Relaxed crystal structures

Nb27O (I4/mmm), no spin, relaxed in r2SCAN:
{"group": "I4/mmm", "cell": {"a": 9.875, "c": 10.124}, "sites": [["O", "2a", 0, 0, 0], ["Nb", "4e", 0, 0, 0.2036], ["Nb", "16n", 0, 0.3354, 0.1675], ["Nb", "16m", 0.3298, 0.3298, 0.1621], ["Nb", "2b", 0, 0, 0.5], ["Nb", "8j", 0.167, 0.5, 0], ["Nb", "8h", 0.1617, 0.1617, 0]]}

Nb27F (I4/mmm), no spin, relaxed in r2SCAN:
{"group": "I4/mmm", "cell": {"a": 9.92, "c": 10.103}, "sites": [["F", "2a", 0, 0, 0], ["Nb", "4e", 0, 0, 0.2086], ["Nb", "16n", 0, 0.336, 0.1668], ["Nb", "16m", 0.3303, 0.3303, 0.1616], ["Nb", "2b", 0, 0, 0.5], ["Nb", "8j", 0.1665, 0.5, 0], ["Nb", "8h", 0.1704, 0.1704, 0]]}
